Relaxed surfaces of NiCo3Sn6Te6 (R-3)

Miller indices refer to the conventional cell with roughly a = 13.0 Å, c = 15.8 Å. A slab's termination, or an adsorbate's site, needn't be the most stable one. Unless it was free, the lattice is the bulk crystal's, which may come from another functional.

A (10-11) slab (12 Co, 4 Ni, 24 Sn and 24 Te atoms, net moment 2.2 μB), relaxed in r2SCAN with the first 32 atoms held:
64
Lattice="9.177 0 0 -0.0458 9.1769 0 0 0 31.2343" pbc="T T F"
Te 9.036 5.966 11.734
Sn 9.012 2.857 11.825
Te 3.05 4.472 11.757
Sn 5.983 4.479 11.974
Co 6.722 2.143 12.591
Ni 2.192 2.203 12.618
Co 2.143 6.733 12.558
Co 6.793 6.794 12.652
Sn 1.361 9.019 13.268
Sn 4.453 7.407 13.383
Te 7.602 9.082 13.423
Te 4.456 1.338 13.483
Sn 7.385 2.956 14.909
Te 1.315 3.057 14.883
Te 7.587 5.89 14.918
Sn 1.518 5.991 14.891
Te 4.446 7.609 16.317
Sn 4.449 1.54 16.417
Te 1.255 9.042 16.377
Sn 7.496 9.105 16.532
Co 2.11 2.153 17.148
Co 6.76 2.214 17.242
Ni 6.71 6.744 17.182
Co 2.18 6.804 17.209
Sn 2.919 4.468 17.826
Te 5.852 4.475 18.043
Sn 9.067 6.09 17.976
Te 9.043 2.981 18.066
Sn 2.812 1.375 19.437
Te 5.921 1.284 19.476
Sn 6.045 7.526 19.539
Te 2.936 7.617 19.501
Te 4.536 7.639 6.997
Te 1.245 9.075 7.17
Sn 4.499 1.43 7.378
Sn 7.598 9.085 7.643
Co 2.177 2.099 8.036
Ni 6.682 6.825 8.134
Co 2.276 6.905 8.065
Co 6.79 2.183 8.166
Sn 2.946 4.496 8.44
Sn 9.094 6.127 8.642
Te 9.116 3.031 8.768
Te 5.883 4.524 8.777
Sn 2.858 1.382 10.293
Te 5.926 1.294 10.38
Te 2.991 7.642 10.365
Sn 6.02 7.558 10.408
Te 2.985 4.418 20.981
Te 8.952 5.894 20.951
Sn 8.933 2.814 21.123
Sn 5.934 4.405 21.319
Co 6.637 2.061 21.75
Ni 2.149 2.127 21.753
Co 2.037 6.672 21.75
Co 6.708 6.754 21.811
Sn 1.194 8.984 22.073
Sn 4.365 7.482 22.389
Te 7.587 9.044 22.604
Te 4.401 1.247 22.813
Te 1.182 2.844 24.032
Sn 1.159 5.846 24.071
Sn 7.321 2.838 24.157
Te 7.285 5.84 24.157

A (10-11) slab (12 Co, 4 Ni, 24 Sn and 24 Te atoms, net moment 2 μB), relaxed in r2SCAN with the first 32 atoms held:
64
Lattice="9.177 0 0 -0.0458 9.1769 0 0 0 31.2624" pbc="T T F"
Sn 7.431 3.002 11.788
Te 1.361 3.103 11.762
Te 7.633 5.936 11.797
Sn 1.563 6.037 11.77
Te 4.492 7.655 13.196
Sn 4.495 1.586 13.297
Te 1.3 9.088 13.256
Sn 7.541 9.151 13.411
Co 2.156 2.199 14.027
Co 6.805 2.26 14.121
Co 2.226 6.85 14.088
Ni 6.756 6.79 14.061
Sn 2.965 4.514 14.705
Te 9.089 3.027 14.946
Te 5.898 4.521 14.922
Sn 9.113 6.136 14.855
Sn 2.858 1.421 16.317
Te 5.967 1.33 16.355
Sn 6.09 7.572 16.419
Te 2.981 7.663 16.38
Te 3.05 4.472 17.813
Te 9.036 5.966 17.79
Sn 9.012 2.857 17.881
Sn 5.983 4.479 18.03
Co 6.722 2.143 18.647
Co 2.143 6.733 18.614
Ni 2.192 2.203 18.674
Co 6.793 6.794 18.708
Sn 1.361 9.019 19.324
Sn 4.453 7.407 19.439
Te 4.456 1.338 19.539
Te 7.602 9.082 19.479
Sn 3.021 1.512 7.076
Te 6.067 1.525 7.13
Te 2.969 7.717 7.192
Sn 5.986 7.68 7.211
Te 9.034 5.924 8.435
Te 3.123 4.489 8.616
Sn 9.043 3 8.907
Sn 5.919 4.505 9.159
Co 2.129 6.721 9.444
Ni 2.248 2.227 9.51
Co 6.742 2.179 9.518
Co 6.8 6.806 9.531
Sn 1.382 9.031 9.998
Sn 4.444 7.45 10.133
Te 4.472 1.349 10.345
Te 7.619 9.08 10.275
Sn 7.405 2.912 20.948
Te 1.264 3.042 20.853
Te 7.592 5.86 20.922
Sn 1.45 5.953 20.882
Te 4.506 7.634 22.504
Te 1.254 9.055 22.474
Sn 4.5 1.541 22.646
Sn 7.5 9.099 22.866
Co 2.087 2.229 23.098
Ni 6.775 6.661 23.127
Co 2.185 6.785 23.128
Co 6.845 2.305 23.252
Sn 3.006 4.5 23.586
Sn 9.096 6.011 23.916
Te 5.837 4.468 24.05
Te 9.084 3.037 24.246

A (01-12) slab (12 Co, 4 Ni, 24 Sn and 24 Te atoms, net moment 5.8 μB), relaxed in r2SCAN with the first 22 atoms held:
64
Lattice="9.177 0 0 0 13.0105 0 0 0 26.3678" pbc="T T F"
Te 4.446 1.224 11.548
Co 6.676 6.482 11.524
Sn 8.966 7.529 11.484
Co 2.18 0.023 11.612
Ni 6.71 0 11.551
Te 4.411 5.282 11.588
Ni 2.146 6.505 11.586
Sn 9.067 11.987 11.652
Te 1.255 2.197 12.601
Te 3.004 8.721 12.575
Sn 5.938 8.573 12.734
Sn 7.496 2.132 12.755
Te 8.99 9.797 13.613
Sn 7.339 5.423 13.741
Sn 4.403 3.355 13.811
Te 1.27 5.513 13.793
Sn 6.045 11.902 13.773
Te 2.936 11.994 13.81
Co 2.097 9.759 14.738
Co 2.064 3.275 14.761
Co 6.747 9.735 14.848
Co 6.714 3.252 14.871
Te 9.005 3.335 7.071
Sn 5.957 5.261 7.077
Te 2.918 5.358 7.196
Sn 7.721 11.808 7.18
Te 1.574 11.93 7.157
Sn 4.473 9.845 7.695
Co 1.985 3.28 8.333
Co 6.901 3.231 8.435
Co 2.175 9.786 8.411
Co 6.795 9.758 8.484
Sn 4.397 3.203 9.15
Sn 2.821 7.445 9.233
Te 5.967 7.378 9.214
Te 7.562 0.881 9.27
Sn 1.496 0.993 9.293
Te 9.09 9.688 9.494
Sn 1.321 4.364 10.437
Sn 2.958 10.95 10.486
Te 7.595 4.298 10.637
Te 5.88 10.806 10.649
Te 7.597 7.543 15.749
Te 5.846 1.047 15.764
Sn 2.826 1.139 15.802
Sn 1.46 7.61 15.819
Sn 4.409 9.632 15.911
Te 9.005 3.087 16.055
Sn 2.885 4.357 16.931
Sn 1.335 10.793 16.908
Te 7.558 10.743 17.04
Te 5.821 4.211 17.087
Ni 6.728 6.444 17.738
Sn 8.945 0.654 17.81
Co 6.543 12.933 17.842
Co 2.143 6.531 17.939
Te 4.451 7.514 17.946
Ni 2.169 12.973 17.876
Sn 9.057 5.56 17.999
Te 4.325 11.687 18.174
Te 2.795 2.123 18.991
Sn 5.783 1.971 19.13
Sn 7.535 8.483 19.086
Te 1.283 8.659 19.054

A (11-20) slab (12 Co, 4 Ni, 24 Sn and 24 Te atoms, net moment 5.1 μB), relaxed in r2SCAN with the first 22 atoms held:
64
Lattice="9.177 0 0 -0.0915 12.9455 0 0 0 26.4465" pbc="T T F"
Ni 6.848 3.219 11.578
Co 2.317 3.28 11.554
Ni 2.238 9.727 11.578
Co 6.768 9.665 11.601
Sn 0.027 3.32 12.601
Te 3.073 5.478 12.594
Te 1.361 11.934 12.569
Sn 6.182 5.442 12.686
Sn 7.431 11.882 12.66
Te 4.502 9.729 12.801
Sn 3.056 2.07 13.645
Sn 1.453 8.522 13.709
Te 5.989 2.229 13.793
Te 7.694 8.676 13.775
Sn 4.495 11.952 14.727
Co 6.897 0.066 14.831
Te 9.127 5.281 14.791
Co 2.234 6.406 14.829
Co 2.156 12.902 14.808
Te 0.004 1.192 14.869
Co 6.884 6.516 14.853
Sn 4.545 7.466 14.933
Te 7.523 2.203 7.184
Sn 3.114 8.422 7.222
Te 6.055 8.673 7.232
Sn 1.209 1.877 7.431
Te 9.061 11.586 8.13
Sn 4.576 5.614 8.344
Co 7.001 0.056 8.446
Sn 4.581 0.632 8.536
Co 2.256 6.382 8.513
Co 6.859 6.554 8.473
Te 0.026 7.474 8.456
Co 2.1 12.8 8.461
Te 1.383 4.2 9.313
Te 3.101 10.637 9.321
Sn 7.614 4.327 9.355
Sn 6.086 10.759 9.408
Te 4.578 3.077 10.301
Sn 9.059 9.587 10.443
Sn 2.944 7.527 10.533
Sn 1.588 1.092 10.557
Te 7.754 1.028 10.66
Te 6.009 7.468 10.661
Te 3.151 4.25 15.779
Te 1.327 10.757 15.763
Sn 6.067 4.387 15.939
Sn 7.597 10.915 15.882
Te 4.502 9.653 16.888
Te 6.086 0.843 17.143
Sn 2.941 0.962 17.089
Sn 1.602 7.388 17.111
Sn 9.149 3.162 17.225
Te 7.558 7.309 17.239
Ni 2.425 3.294 17.95
Ni 6.765 9.673 17.864
Co 2.192 9.786 17.944
Co 6.671 3.163 18.018
Sn 9.053 9.731 18.682
Te 1.481 5.319 19.168
Sn 5.808 11.629 19.169
Te 2.789 11.908 19.241
Te 4.574 3.433 19.295
Sn 7.641 5.162 19.34

A (21-31) slab (18 Co, 6 Ni, 36 Sn and 36 Te atoms, net moment 7.8 μB), relaxed in r2SCAN:
96
Lattice="9.177 0 0 -0.1373 20.4789 0 0 0 26.5547" pbc="T T F"
Te 5.943 7.44 7.364
Sn 9.027 15.269 7.489
Te 3.035 10.47 7.671
Sn 6.125 10.43 7.848
Sn 3.18 7.496 7.988
Sn 4.517 4.206 8.1
Sn 1.517 20.126 8.218
Co 6.724 15.337 8.298
Co 2.193 5.132 8.38
Co 6.783 5.278 8.418
Te 7.617 20.008 8.441
Te 1.307 2.778 8.481
Ni 2.042 15.341 8.462
Te 9.127 6.191 8.664
Te 4.548 1.401 8.961
Sn 7.675 3.052 8.978
Te 4.368 14.82 9.038
Te 9.057 9.856 9.63
Sn 1.368 13.262 9.573
Te 1.391 17.4 9.604
Sn 7.522 17.357 9.686
Te 7.643 13.461 9.818
Co 2.176 10.971 10.089
Co 2.313 1.175 10.226
Co 6.826 11.112 10.219
Ni 6.812 1.097 10.282
Sn 4.478 12.026 10.364
Te 3.136 8.725 10.716
Sn 2.872 5.389 10.769
Te 5.944 5.406 10.827
Sn 6.041 8.935 10.991
Sn 0.03 0.722 11.134
Sn 9.04 7.359 11.341
Sn 4.489 16.472 11.6
Sn 2.921 19.755 11.661
Te 3.058 2.806 12.023
Te 5.85 19.857 11.957
Sn 6.112 2.773 12.106
Co 2.135 17.367 12.057
Co 6.795 17.478 12.108
Te 1.324 14.94 12.297
Sn 1.504 11.518 12.44
Ni 2.223 7.138 12.477
Co 6.764 7.099 12.482
Sn 7.582 15.104 12.463
Te 7.663 11.431 12.592
Te -0.107 18.506 12.622
Te 4.508 13.635 12.872
Te 4.486 6.782 13.682
Te 9.101 1.911 13.933
Te 1.33 8.986 13.963
Sn 1.412 5.313 14.092
Sn 7.49 8.9 14.114
Co 2.23 13.318 14.072
Ni 6.771 13.279 14.077
Te 7.67 5.477 14.258
Co 2.199 2.939 14.447
Sn 2.882 17.644 14.449
Co 6.859 3.05 14.498
Te 5.936 17.611 14.532
Te 3.144 0.56 14.597
Sn 6.073 0.662 14.893
Sn 4.505 3.945 14.955
Sn -0.047 13.058 15.213
Sn 8.964 19.695 15.42
Sn 2.952 11.482 15.563
Te 3.05 15.011 15.727
Te 5.858 11.693 15.839
Sn 6.122 15.028 15.786
Sn 4.516 8.391 16.191
Co 2.168 9.305 16.336
Co 6.681 19.242 16.329
Ni 2.182 19.321 16.272
Co 6.818 9.446 16.466
Te 1.351 6.956 16.737
Sn 1.472 3.06 16.868
Te -0.063 10.561 16.925
Te 7.603 3.017 16.95
Sn 7.626 7.155 16.982
Te 4.626 5.597 17.517
Sn 1.319 17.365 17.577
Te 4.446 19.016 17.593
Te 9.044 14.226 17.891
Te 1.377 0.409 18.114
Ni 6.952 5.076 18.093
Co 2.21 15.139 18.137
Te 7.687 17.639 18.073
Co 6.801 15.285 18.175
Sn 7.477 0.291 18.337
Co 2.27 5.08 18.257
Sn 4.477 16.211 18.454
Sn 5.814 12.921 18.567
Sn 2.869 9.987 18.707
Te 5.959 9.947 18.884
Sn -0.033 5.148 19.065
Te 3.05 12.977 19.191
